Relaxed structures from a DFT study of S on O's site at the I1 stacking fault on (0001) in ZnO (P63mc)

They can include metastable forms and reference structures, such as a clean host or a free molecule. Learned potentials proposed many of the starting structures, and made any amorphous part.

A guest at one site (O107SZn108), relaxed in r2SCAN:
216
Lattice="9.7068 -5.6042 0 0 11.2085 0 -1.6178 0.934 23.4646" pbc="T T T"
Zn 1.619 2.802 -0.002
O 4.853 -2.801 1.967
O 8.089 -2.804 1.972
O -0.001 0.001 1.97
O 3.237 0.001 1.969
O 6.469 0.001 1.962
O 1.618 2.802 1.974
O 4.853 2.8 1.969
O 8.088 2.802 1.967
O 0.002 5.605 1.972
O 3.234 5.604 1.97
O 6.471 5.605 1.965
O 1.617 8.406 1.965
Zn 4.856 -0.935 2.593
Zn 8.086 -0.932 2.586
Zn 0 1.867 2.598
Zn 3.236 1.868 2.598
Zn 6.473 1.866 2.593
Zn 1.618 4.67 2.598
Zn 4.855 4.671 2.587
Zn 8.087 4.669 2.592
Zn 0 7.476 2.593
Zn 3.235 7.475 2.592
Zn 6.468 7.471 2.593
Zn 1.618 10.272 2.587
O 4.859 -0.937 4.567
O 8.084 -0.931 4.559
O -0.002 1.867 4.576
O 3.237 1.867 4.576
O 6.476 1.864 4.567
O 1.618 4.672 4.576
O 4.858 4.672 4.56
O 8.083 4.667 4.566
O 0 7.479 4.567
O 3.235 7.478 4.566
O 6.465 7.468 4.567
O 1.618 10.269 4.56
Zn 4.853 -2.802 5.202
Zn 8.079 -2.797 5.181
Zn 3.236 -0.012 5.182
Zn 6.471 0 5.203
Zn 1.618 2.802 5.195
Zn 4.863 2.807 5.182
Zn 8.089 2.802 5.202
Zn -0.01 5.61 5.181
Zn 3.245 5.61 5.182
Zn 6.471 5.604 5.203
Zn 1.618 8.406 5.203
Zn -0.001 11.197 5.182
O 4.853 -2.803 7.176
O 8.07 -2.791 7.154
O 3.235 -0.023 7.155
O 6.468 0 7.178
O 1.618 2.801 7.18
O 4.872 2.813 7.155
O 8.089 2.801 7.176
O -0.02 5.614 7.154
O 3.255 5.614 7.154
O 6.473 5.605 7.177
O 1.618 8.403 7.177
O 0 11.185 7.155
Zn -0.031 1.849 7.733
Zn 3.266 1.849 7.734
Zn 1.617 4.705 7.733
Zn 4.854 -0.937 7.808
Zn 8.086 -0.934 7.811
Zn 6.474 1.867 7.808
Zn 4.856 4.671 7.811
Zn 8.087 4.667 7.808
Zn -0.002 7.473 7.807
Zn 3.237 7.474 7.808
Zn 6.468 7.471 7.807
Zn 1.617 10.27 7.811
O -0.045 1.841 9.703
O 3.281 1.84 9.704
O 1.618 4.722 9.703
O 1.618 -0.928 9.79
O 4.859 -0.936 9.782
O 8.095 -0.939 9.79
O 6.474 1.863 9.782
O 4.847 4.666 9.79
O 8.084 4.669 9.782
O 0.002 7.476 9.782
O 3.233 7.476 9.782
O 6.468 7.467 9.782
Zn 1.618 2.801 10.116
Zn 8.09 -2.81 10.418
Zn -0.005 0.003 10.418
Zn 3.24 0.003 10.418
Zn 6.474 -0.003 10.418
Zn 4.852 2.795 10.418
Zn 8.089 2.801 10.406
Zn 0.006 5.605 10.418
Zn 3.23 5.605 10.418
Zn 6.468 5.601 10.418
Zn 1.618 8.408 10.418
Zn 4.853 8.405 10.406
O 8.006 -2.798 12.403
O 3.272 -0.075 12.403
O 6.452 0.01 12.404
S 1.618 2.801 12.374
O 4.936 2.806 12.403
O 8.089 2.801 12.386
O 6.49 5.614 12.404
O -0.046 5.672 12.403
O 3.281 5.672 12.403
O 1.617 8.383 12.404
O 4.853 8.405 12.386
O -0.037 11.134 12.403
Zn 8.11 -4.659 13.038
Zn 6.417 -1.843 13.046
Zn 4.832 0.945 13.038
Zn 8.039 0.967 13.046
Zn 6.525 3.761 13.046
Zn 1.617 6.513 13.038
Zn 4.902 6.571 13.046
Zn -0.005 9.28 13.046
Zn 3.24 9.28 13.046
Zn 1.617 0.689 13.118
Zn -0.212 3.857 13.118
Zn 3.447 3.857 13.118
O 8.091 -4.67 15.02
O 6.461 -1.865 15.024
O 4.85 0.935 15.02
O 8.079 0.94 15.024
O 6.481 3.74 15.025
O 1.617 6.534 15.02
O 4.862 6.544 15.025
O -0.002 9.328 15.025
O 3.236 9.328 15.025
O 1.617 0.885 15.078
O -0.043 3.759 15.078
O 3.277 3.759 15.079
Zn 1.617 2.801 15.589
Zn 8.063 -2.813 15.677
Zn 3.257 -0.019 15.677
Zn 6.468 0.001 15.655
Zn 4.879 2.791 15.677
Zn 8.089 2.801 15.666
Zn -0.005 5.631 15.677
Zn 3.24 5.631 15.677
Zn 6.474 5.605 15.655
Zn 1.617 8.402 15.655
Zn 4.853 8.405 15.666
Zn -0.022 11.19 15.677
O 4.854 -2.803 17.638
O 8.08 -2.807 17.647
O 3.243 -0.006 17.647
O 6.471 -0.001 17.63
O 1.617 2.802 17.589
O 4.862 2.797 17.647
O 8.089 2.801 17.638
O -0.001 5.613 17.647
O 3.236 5.613 17.647
O 6.471 5.604 17.631
O 1.617 8.406 17.63
O -0.008 11.203 17.647
Zn 1.617 0.943 18.238
Zn 0.007 3.731 18.239
Zn 3.228 3.731 18.238
Zn 6.468 -1.864 18.267
Zn 4.858 0.931 18.271
Zn 8.084 0.934 18.267
Zn 6.474 3.74 18.266
Zn 1.617 6.542 18.271
Zn 4.858 6.539 18.267
Zn 8.085 6.536 18.271
Zn 0.002 9.335 18.267
Zn 3.233 9.335 18.266
O 8.088 -4.67 20.243
O 6.47 -1.866 20.24
O 1.617 0.937 20.219
O 4.855 0.933 20.243
O 8.087 0.934 20.24
O 0.002 3.735 20.22
O 3.233 3.735 20.219
O 6.472 3.738 20.239
O 1.617 6.539 20.243
O 4.855 6.538 20.24
O 0.001 9.339 20.24
O 3.234 9.338 20.239
Zn 4.854 -2.802 20.864
Zn 8.093 -2.799 20.857
Zn 0.005 0.002 20.856
Zn 3.23 0.002 20.854
Zn 6.471 0 20.869
Zn 1.617 2.802 20.853
Zn 4.849 2.806 20.854
Zn 8.089 2.802 20.864
Zn -0.001 5.599 20.857
Zn 3.236 5.599 20.856
Zn 6.472 5.605 20.867
Zn 1.618 8.405 20.867
O 4.854 -2.801 22.837
O 8.091 -2.8 22.833
O 0.002 0.002 22.832
O 3.233 0.001 22.829
O 6.472 0 22.841
O 1.617 2.803 22.829
O 4.851 2.804 22.829
O 8.089 2.801 22.837
O 0 5.602 22.833
O 3.235 5.602 22.832
O 6.472 5.605 22.839
O 1.618 8.406 22.839
Zn 3.236 -1.865 23.458
Zn 6.473 -1.87 23.462
Zn -1.616 0.936 23.458
Zn 1.618 0.936 23.459
Zn 4.851 0.936 23.453
Zn 3.234 3.735 23.459
Zn 6.469 3.735 23.458
Zn -1.615 6.538 23.462
Zn 1.617 6.536 23.458
Zn 4.852 6.538 23.456
Zn 0 9.342 23.456

A guest at one site (O107SZn108), relaxed in r2SCAN:
216
Lattice="9.7068 -5.6042 0 0 11.2085 0 -1.6178 0.934 23.4646" pbc="T T T"
O 8.082 -2.798 1.961
O 3.235 -0.004 1.966
O 6.474 -0.003 1.953
O 1.614 2.803 1.966
O 4.856 2.803 1.966
O 8.094 2.806 1.961
O -0.008 5.607 1.961
O 3.235 5.609 1.953
O 6.477 5.607 1.961
O 1.618 8.399 1.961
O 4.852 8.399 1.961
O -0.005 11.206 1.953
Zn 6.47 -3.736 2.596
Zn 4.861 -0.94 2.575
Zn 8.087 -0.934 2.598
Zn -0.011 1.863 2.575
Zn 3.235 1.868 2.58
Zn 6.48 1.863 2.575
Zn 1.616 4.681 2.575
Zn 4.853 4.681 2.574
Zn 8.089 4.67 2.598
Zn -0.001 7.472 2.596
Zn 3.235 7.471 2.598
Zn 1.608 10.268 2.574
O 4.871 -0.946 4.548
O -0.02 1.857 4.547
O 6.489 1.857 4.548
O 1.616 4.691 4.548
O 4.853 4.691 4.547
O 1.598 10.263 4.547
O 8.087 -0.934 4.573
O 3.235 1.867 4.563
O 8.089 4.67 4.573
O -0.001 7.472 4.57
O 3.235 7.471 4.573
O 6.47 7.472 4.57
Zn 3.234 -0.031 5.126
Zn 1.59 2.817 5.125
Zn 4.878 2.817 5.126
Zn 8.085 -2.802 5.2
Zn 0.001 0 5.206
Zn 6.468 0 5.207
Zn 8.09 2.802 5.2
Zn -0.003 5.605 5.2
Zn 3.235 5.602 5.206
Zn 6.472 5.605 5.2
Zn 1.616 8.403 5.2
Zn 4.853 8.403 5.2
O 3.234 -0.046 7.093
O 1.577 2.824 7.093
O 4.892 2.824 7.093
O 8.083 -2.795 7.175
O 0.016 0.009 7.186
O 6.453 0.009 7.187
O 8.092 2.809 7.175
O -0.01 5.603 7.175
O 3.234 5.583 7.186
O 6.479 5.603 7.175
O 1.621 8.398 7.175
O 4.848 8.398 7.175
Zn 3.234 1.867 7.537
Zn 1.632 -0.94 7.81
Zn 4.837 -0.94 7.81
Zn 8.076 -0.928 7.804
Zn 0.002 1.883 7.81
Zn 6.466 1.883 7.81
Zn 1.605 4.658 7.81
Zn 4.864 4.658 7.81
Zn 8.1 4.676 7.804
Zn -0.001 7.471 7.797
Zn 3.234 7.458 7.804
Zn 6.47 7.472 7.797
O 6.471 -3.737 9.773
O 4.878 -1.014 9.791
O 8.06 -0.918 9.783
O -0.082 1.885 9.791
S 3.235 1.868 9.793
O 6.552 1.885 9.791
O 1.561 4.731 9.791
O 4.909 4.731 9.791
O 8.117 4.686 9.783
O 3.235 7.439 9.783
O 0 7.472 9.773
O 1.592 10.194 9.791
Zn 8.031 -2.768 10.431
Zn 0.031 0.018 10.41
Zn 6.439 0.018 10.41
Zn 8.146 2.836 10.431
Zn -0.059 5.636 10.431
Zn 3.235 5.567 10.41
Zn 6.529 5.636 10.431
Zn 1.619 8.339 10.431
Zn 4.851 8.339 10.431
Zn 3.235 -0.247 10.529
Zn 1.403 2.925 10.528
Zn 5.067 2.925 10.529
O 8.069 -2.787 12.415
O 0.015 0.008 12.399
O 6.456 0.008 12.399
O 8.109 2.817 12.415
O -0.023 5.613 12.415
O 3.236 5.587 12.399
O 6.495 5.613 12.415
O 1.621 8.381 12.415
O 4.85 8.381 12.415
O 3.236 -0.059 12.492
O 1.567 2.831 12.491
O 4.904 2.831 12.492
Zn 8.11 -4.654 13.04
Zn 6.447 -1.858 13.04
Zn 1.626 0.939 13.047
Zn 4.845 0.939 13.047
Zn 8.068 0.95 13.04
Zn 3.236 3.726 13.047
Zn 1.615 6.511 13.04
Zn 4.857 6.511 13.04
Zn 0.025 9.351 13.04
Zn -0.053 3.767 13.094
Zn 6.525 3.767 13.094
Zn 3.236 9.278 13.094
O 8.095 -4.665 15.017
O 6.464 -1.866 15.017
O 1.619 0.935 15.026
O 4.852 0.935 15.026
O 8.083 0.939 15.017
O 3.235 3.734 15.026
O 1.616 6.531 15.017
O 4.855 6.53 15.017
O 0.007 9.343 15.017
O -0.015 3.745 15.057
O 6.486 3.745 15.057
O 3.235 9.323 15.057
Zn 3.235 -0.004 15.646
Zn 1.614 2.804 15.647
Zn 4.856 2.804 15.646
Zn 8.075 -2.803 15.66
Zn 0.003 0.002 15.65
Zn 6.468 0.001 15.65
Zn 8.104 2.801 15.659
Zn -0.007 5.617 15.66
Zn 3.235 5.601 15.65
Zn 6.478 5.617 15.66
Zn 1.61 8.394 15.66
Zn 4.861 8.394 15.659
O 8.085 -2.802 17.632
O 0 0 17.625
O 3.235 0 17.624
O 6.471 0 17.625
O 1.617 2.803 17.625
O 4.854 2.803 17.624
O 8.094 2.802 17.631
O -0.001 5.608 17.632
O 3.235 5.605 17.625
O 6.473 5.609 17.632
O 1.615 8.402 17.632
O 4.856 8.403 17.631
Zn 3.236 -1.868 18.246
Zn 1.619 0.935 18.25
Zn 4.852 0.935 18.248
Zn 0 3.737 18.25
Zn 3.235 3.735 18.25
Zn 6.472 3.736 18.246
Zn 8.092 -4.669 18.258
Zn 6.47 -1.866 18.256
Zn 8.087 0.935 18.256
Zn 1.619 6.535 18.258
Zn 4.852 6.536 18.256
Zn 0.002 9.343 18.256
O 8.091 -4.669 20.232
O 3.236 -1.868 20.222
O 6.471 -1.868 20.229
O 1.618 0.935 20.226
O 4.852 0.935 20.224
O 8.089 0.934 20.229
O 0 3.736 20.226
O 3.235 3.736 20.226
O 6.471 3.736 20.222
O 1.618 6.537 20.232
O 4.852 6.538 20.229
O 0 9.342 20.229
Zn 3.235 0 20.85
Zn 6.469 0.001 20.85
Zn 4.854 2.803 20.85
Zn 6.471 5.603 20.849
Zn 1.619 8.407 20.849
Zn 4.852 -2.802 20.851
Zn 8.089 -2.8 20.854
Zn 0.002 0.001 20.855
Zn 1.617 2.802 20.853
Zn 8.088 2.804 20.851
Zn -0.002 5.603 20.854
Zn 3.236 5.602 20.855
O 4.853 -2.802 22.825
O 8.088 -2.8 22.829
O 0.001 -0.001 22.829
O 3.235 -0.001 22.825
O 6.471 0 22.823
O 1.617 2.802 22.829
O 4.854 2.804 22.825
O 8.088 2.803 22.824
O -0.002 5.604 22.829
O 3.237 5.604 22.829
O 6.47 5.603 22.822
O 1.618 8.408 22.822
Zn 4.854 0.933 23.444
Zn 1.617 6.541 23.445
Zn 8.086 6.537 23.445
Zn 6.468 -1.866 23.451
Zn 1.618 0.933 23.453
Zn 8.085 0.936 23.451
Zn -0.001 3.737 23.454
Zn 3.237 3.736 23.453
Zn 6.473 3.738 23.451
Zn 4.856 6.54 23.451
Zn 0 9.337 23.451
Zn 3.235 9.338 23.451

A guest at one site (O107SZn108), relaxed in r2SCAN:
216
Lattice="9.7068 -5.6042 0 0 11.2085 0 -1.6178 0.934 23.4646" pbc="T T T"
Zn 8.09 -2.803 0.009
Zn 1.623 2.801 -0.001
Zn 8.089 2.802 0.009
Zn 0.001 5.604 0.005
Zn 3.236 5.604 0.009
Zn 6.472 5.604 0.005
Zn 0.004 11.205 -0.001
O 4.854 -2.801 1.971
O 8.09 -2.803 1.981
O 0.001 -0.002 1.975
O 3.237 -0.001 1.97
O 6.47 -0.002 1.971
O 1.62 2.802 1.975
O 4.852 2.801 1.971
O 8.089 2.802 1.981
O 0.001 5.604 1.978
O 3.236 5.604 1.981
O 6.472 5.603 1.978
O 1.618 8.408 1.971
Zn 6.469 -3.736 2.6
Zn 1.62 -0.934 2.599
Zn 4.854 -0.934 2.6
Zn 8.088 -0.933 2.6
Zn 0.002 1.867 2.6
Zn 3.237 1.866 2.599
Zn 6.47 1.866 2.596
Zn 1.618 4.669 2.604
Zn 4.854 4.668 2.6
Zn 8.09 4.671 2.604
Zn 0.002 7.473 2.6
Zn 3.236 7.475 2.596
O 6.471 -3.737 4.573
O 1.619 -0.936 4.575
O 4.857 -0.936 4.575
O 8.09 -0.934 4.573
O 0 1.868 4.575
O 3.238 1.868 4.575
O 6.471 1.866 4.57
O 1.618 4.673 4.578
O 4.853 4.669 4.573
O 8.087 4.668 4.578
O 0.001 7.473 4.573
O 3.237 7.473 4.57
Zn 8.086 -2.801 5.198
Zn 3.238 -0.002 5.195
Zn 6.475 0.001 5.2
Zn 1.619 2.803 5.195
Zn 4.857 2.803 5.199
Zn 8.088 2.797 5.199
Zn -0.003 5.606 5.2
Zn 3.239 5.607 5.199
Zn 6.468 5.605 5.2
Zn 1.619 8.402 5.199
Zn 4.854 8.403 5.2
Zn -0.001 11.207 5.195
O 8.082 -2.799 7.172
O 3.241 -0.003 7.171
O 6.479 0.003 7.173
O 1.618 2.807 7.171
O 4.861 2.805 7.173
O 8.088 2.793 7.173
O -0.006 5.609 7.174
O 3.243 5.609 7.173
O 6.463 5.607 7.174
O 1.618 8.398 7.173
O 4.855 8.398 7.173
O -0.004 11.205 7.171
Zn 6.473 -3.738 7.812
Zn 4.865 -0.941 7.782
Zn 8.091 -0.935 7.812
Zn -0.005 1.871 7.781
Zn 3.241 1.87 7.781
Zn 6.471 1.866 7.813
Zn 1.618 4.683 7.781
Zn 4.852 4.67 7.812
Zn 8.078 4.663 7.781
Zn -0.001 7.474 7.812
Zn 3.237 7.473 7.813
Zn 1.618 10.268 7.781
O 4.882 -0.951 9.753
O 8.099 -0.939 9.788
O -0.003 1.869 9.755
O 3.239 1.869 9.755
O 6.463 1.862 9.788
O 1.618 4.702 9.752
O 4.844 4.665 9.788
O 8.061 4.653 9.752
O 0 7.482 9.788
O 3.237 7.482 9.788
O 6.48 7.466 9.788
O 1.618 10.27 9.755
Zn 3.261 -0.015 10.332
Zn 1.618 2.83 10.332
Zn -0.025 11.194 10.332
Zn 4.863 -2.804 10.416
Zn 8.098 -2.807 10.423
Zn 6.478 -0.007 10.416
Zn 4.846 2.797 10.423
Zn 8.081 2.8 10.416
Zn 0.004 5.612 10.415
Zn 3.233 5.612 10.416
Zn 6.466 5.597 10.415
Zn 1.618 8.415 10.423
O 3.275 -0.023 12.305
O 1.618 2.847 12.305
O -0.039 11.185 12.305
O 4.866 -2.801 12.396
O 8.107 -2.813 12.407
O 6.476 -0.011 12.396
O 4.836 2.791 12.408
O 8.078 2.803 12.396
O 0.007 5.613 12.396
O 3.229 5.613 12.396
O 6.467 5.593 12.396
O 1.618 8.426 12.408
Zn 1.618 0.934 12.746
Zn 3.248 -1.857 13.028
Zn 6.486 -1.877 13.031
Zn 4.85 0.917 13.028
Zn 8.089 0.934 13.016
Zn 0.016 3.741 13.027
Zn 3.22 3.741 13.028
Zn 6.457 3.727 13.031
Zn 4.854 6.538 13.016
Zn 8.093 6.521 13.027
Zn 1.618 6.555 13.031
Zn -0.012 9.351 13.028
O 6.498 -1.884 15.012
S 1.618 0.934 14.997
O 4.935 0.919 15.009
O 8.089 0.934 14.992
O 6.445 3.721 15.012
O -0.027 3.813 15.009
O 3.264 3.813 15.009
O 4.854 6.538 14.992
O 8.009 6.523 15.009
O 1.618 6.568 15.012
O -0.053 9.277 15.009
O 3.289 9.278 15.009
Zn 8.12 -2.821 15.636
Zn 4.823 2.784 15.636
Zn 1.618 8.442 15.636
Zn 3.448 -0.123 15.739
Zn 6.527 -0.03 15.651
Zn 8.036 2.768 15.651
Zn 1.618 3.047 15.739
Zn 6.416 5.575 15.651
Zn -0.002 5.666 15.651
Zn 3.239 5.667 15.651
Zn 4.907 8.372 15.651
Zn -0.212 11.086 15.739
O 4.864 -2.809 17.63
O 8.095 -2.805 17.621
O 6.482 -0.005 17.63
O 4.849 2.799 17.621
O 8.08 2.795 17.63
O 0 5.615 17.63
O 3.237 5.616 17.63
O 6.461 5.599 17.63
O 1.618 8.412 17.621
O 3.278 -0.024 17.695
O 1.618 2.851 17.695
O -0.042 11.184 17.695
Zn 1.618 0.934 18.205
Zn 6.478 -1.872 18.258
Zn 4.883 0.945 18.285
Zn 8.09 0.934 18.271
Zn 6.466 3.733 18.257
Zn -0.024 3.755 18.285
Zn 3.261 3.755 18.285
Zn 1.618 6.544 18.257
Zn 4.854 6.538 18.271
Zn 8.061 6.55 18.285
Zn -0.004 9.31 18.285
Zn 3.241 9.309 18.285
O 6.473 -1.869 20.234
O 1.618 0.934 20.202
O 8.09 0.934 20.243
O 6.471 3.736 20.234
O 1.618 6.539 20.234
O 4.854 6.538 20.243
O 8.08 -4.666 20.255
O 4.863 0.938 20.254
O -0.008 3.742 20.255
O 3.244 3.742 20.255
O 0 9.33 20.255
O 3.237 9.33 20.255
Zn 0.006 0.004 20.846
Zn 3.23 0.003 20.845
Zn 1.618 2.795 20.846
Zn 4.861 -2.803 20.872
Zn 8.085 -2.8 20.879
Zn 6.476 -0.006 20.872
Zn 4.858 2.804 20.878
Zn 8.083 2.801 20.872
Zn 0.003 5.61 20.873
Zn 3.234 5.61 20.872
Zn 6.468 5.599 20.873
Zn 1.618 8.401 20.878
O 4.857 -2.803 22.845
O 0.002 0.001 22.827
O 3.234 0.001 22.826
O 6.473 -0.002 22.845
O 1.618 2.8 22.827
O 4.855 2.803 22.849
O 8.087 2.802 22.845
O 0.002 5.606 22.845
O 3.235 5.607 22.845
O 6.471 5.602 22.845
O 1.618 8.405 22.849
O 8.089 -2.802 22.851
Zn 3.237 -1.863 23.461
Zn 1.618 0.934 23.459
Zn 4.85 0.93 23.461
Zn 3.231 3.735 23.461
Zn -0.001 9.345 23.461

A guest at one site (O107SZn108), relaxed in r2SCAN:
216
Lattice="9.7068 -5.6042 0 0 11.2085 0 -1.6178 0.934 23.4646" pbc="T T T"
O 8.068 -2.791 1.94
O 3.236 -0.024 1.941
O 4.874 2.813 1.941
O -0.02 5.616 1.94
O 3.256 5.616 1.94
O -0.001 11.185 1.94
O 4.853 -2.802 1.965
O 6.471 0 1.967
O 1.618 2.802 1.958
O 8.089 2.802 1.965
O 6.471 5.604 1.966
O 1.618 8.406 1.966
Zn -0.029 1.851 2.514
Zn 3.264 1.851 2.515
Zn 1.618 4.703 2.514
Zn 1.618 -0.934 2.6
Zn 4.856 -0.936 2.596
Zn 8.089 -0.935 2.6
Zn 6.474 1.867 2.596
Zn 4.853 4.67 2.6
Zn 8.087 4.668 2.596
Zn -0.001 7.475 2.595
Zn 3.236 7.475 2.596
Zn 6.468 7.471 2.595
O -0.043 1.843 4.481
O 3.278 1.843 4.482
O 1.617 4.718 4.481
O 1.617 -0.917 4.579
O 4.862 -0.934 4.571
O 8.104 -0.944 4.579
O 6.475 1.859 4.571
O 4.838 4.661 4.579
O 8.079 4.67 4.57
O 0.005 7.48 4.57
O 3.23 7.48 4.57
O 6.466 7.463 4.57
Zn 1.617 2.801 4.908
Zn 4.853 -2.803 5.191
Zn 8.093 -2.817 5.203
Zn -0.011 0.01 5.203
Zn 3.246 0.01 5.203
Zn 6.483 -0.007 5.203
Zn 4.849 2.787 5.203
Zn 8.089 2.801 5.191
Zn 0.014 5.607 5.202
Zn 3.221 5.607 5.203
Zn 6.459 5.597 5.203
Zn 1.617 8.419 5.204
O 8.007 -2.817 7.183
O 3.287 -0.064 7.183
O 6.496 -0.016 7.184
S 1.617 2.801 7.162
O 4.933 2.787 7.183
O 8.088 2.801 7.167
O 6.445 5.588 7.184
O -0.029 5.68 7.183
O 3.263 5.68 7.183
O 1.617 8.435 7.184
O 4.853 8.406 7.167
O -0.053 11.144 7.183
Zn 4.905 -0.968 7.825
Zn 8.118 -0.952 7.811
Zn 1.617 -0.901 7.811
Zn 6.525 1.838 7.825
Zn 8.035 4.636 7.825
Zn 4.823 4.652 7.811
Zn 6.415 7.442 7.825
Zn -0.003 7.534 7.825
Zn 3.237 7.534 7.825
Zn -0.211 1.746 7.91
Zn 3.444 1.746 7.91
Zn 1.617 4.911 7.91
O 1.618 -0.928 9.796
O 4.863 -0.941 9.804
O 8.094 -0.938 9.796
O 6.482 1.863 9.804
O 4.848 4.666 9.796
O 8.079 4.663 9.804
O -0.001 7.483 9.804
O 3.236 7.484 9.804
O 6.46 7.467 9.804
O -0.042 1.843 9.866
O 3.277 1.844 9.866
O 1.618 4.717 9.866
Zn 4.853 -2.803 10.447
Zn 6.477 -0.004 10.432
Zn 1.617 2.802 10.38
Zn 8.089 2.801 10.447
Zn 6.465 5.6 10.432
Zn 1.617 8.412 10.432
Zn 8.061 -2.793 10.46
Zn 3.241 -0.029 10.46
Zn 4.881 2.812 10.46
Zn -0.023 5.623 10.46
Zn 3.258 5.623 10.46
Zn -0.006 11.179 10.46
O 4.854 -2.802 12.424
O 8.08 -2.796 12.434
O 3.235 -0.01 12.434
O 6.468 0.002 12.414
O 1.618 2.802 12.385
O 4.862 2.808 12.434
O 8.089 2.802 12.424
O -0.009 5.609 12.434
O 3.245 5.609 12.434
O 6.475 5.606 12.414
O 1.618 8.403 12.414
O 0 11.198 12.434
Zn 8.092 -4.669 13.046
Zn 1.618 0.944 13.035
Zn 4.852 0.935 13.046
Zn 0.008 3.731 13.036
Zn 3.227 3.731 13.035
Zn 1.618 6.535 13.046
Zn 6.465 -1.86 13.056
Zn 8.079 0.935 13.056
Zn 6.478 3.744 13.055
Zn 4.863 6.54 13.056
Zn 0.004 9.331 13.056
Zn 3.232 9.331 13.055
O 8.09 -4.669 15.021
O 6.47 -1.865 15.028
O 1.618 0.938 15.013
O 4.854 0.934 15.021
O 8.086 0.934 15.028
O 0.003 3.735 15.014
O 3.233 3.735 15.013
O 6.474 3.739 15.027
O 1.618 6.537 15.021
O 4.857 6.539 15.028
O 0.002 9.338 15.028
O 3.235 9.337 15.027
Zn 8.092 -2.8 15.644
Zn 0.003 0.002 15.643
Zn 3.233 0.001 15.641
Zn 1.618 2.803 15.646
Zn 4.851 2.805 15.641
Zn 0 5.601 15.644
Zn 3.236 5.601 15.643
Zn 4.854 -2.801 15.652
Zn 6.469 0.002 15.654
Zn 8.089 2.802 15.652
Zn 6.476 5.607 15.652
Zn 1.618 8.402 15.652
O 4.855 -2.801 17.624
O 8.091 -2.801 17.62
O 0.002 0.002 17.619
O 3.235 0.001 17.616
O 6.472 0.001 17.627
O 1.618 2.803 17.621
O 4.853 2.804 17.616
O 8.089 2.802 17.624
O 0.001 5.603 17.62
O 3.236 5.604 17.619
O 6.474 5.605 17.624
O 1.619 8.405 17.624
Zn 8.091 -4.668 18.247
Zn 3.236 -1.865 18.245
Zn 6.473 -1.869 18.248
Zn 1.619 0.935 18.246
Zn 4.851 0.936 18.241
Zn 8.092 0.934 18.248
Zn 0.001 3.737 18.249
Zn 3.236 3.736 18.246
Zn 6.47 3.736 18.245
Zn 1.618 6.537 18.247
Zn 4.853 6.538 18.243
Zn 0.001 9.342 18.243
O 8.089 -4.669 20.221
O 3.236 -1.867 20.218
O 6.471 -1.869 20.223
O 1.62 0.935 20.221
O 4.852 0.936 20.214
O 8.091 0.936 20.223
O 0.001 3.737 20.225
O 3.237 3.735 20.221
O 6.471 3.736 20.218
O 1.618 6.539 20.222
O 4.855 6.539 20.216
O 0.001 9.34 20.216
Zn 8.089 -2.802 20.848
Zn 3.239 0 20.845
Zn 6.469 0.002 20.838
Zn 1.62 2.802 20.847
Zn 4.856 2.801 20.845
Zn 8.09 2.806 20.845
Zn 0.001 5.606 20.848
Zn 3.239 5.606 20.839
Zn 6.469 5.604 20.844
Zn 1.618 8.41 20.844
Zn 4.851 8.405 20.845
Zn 0.001 11.207 20.839
O 8.086 -2.804 22.826
O 3.243 -0.003 22.819
O 6.467 0.003 22.811
O 1.622 2.801 22.825
O 4.86 2.798 22.819
O 8.09 2.81 22.818
O 0.001 5.608 22.826
O 3.241 5.607 22.811
O 6.465 5.601 22.818
O 1.618 8.414 22.818
O 4.847 8.402 22.818
O 0.001 11.204 22.811
Zn 6.461 -1.863 23.432
Zn 1.619 0.923 23.433
Zn 8.08 0.941 23.432
Zn 0.001 3.736 23.439
Zn 3.247 3.741 23.433
Zn 1.628 6.546 23.432
Zn 8.088 6.527 23.432
Zn 3.236 -1.868 23.455
Zn 4.855 0.934 23.456
Zn 6.472 3.737 23.455
Zn 4.853 6.538 23.456
Zn 0.001 9.341 23.456
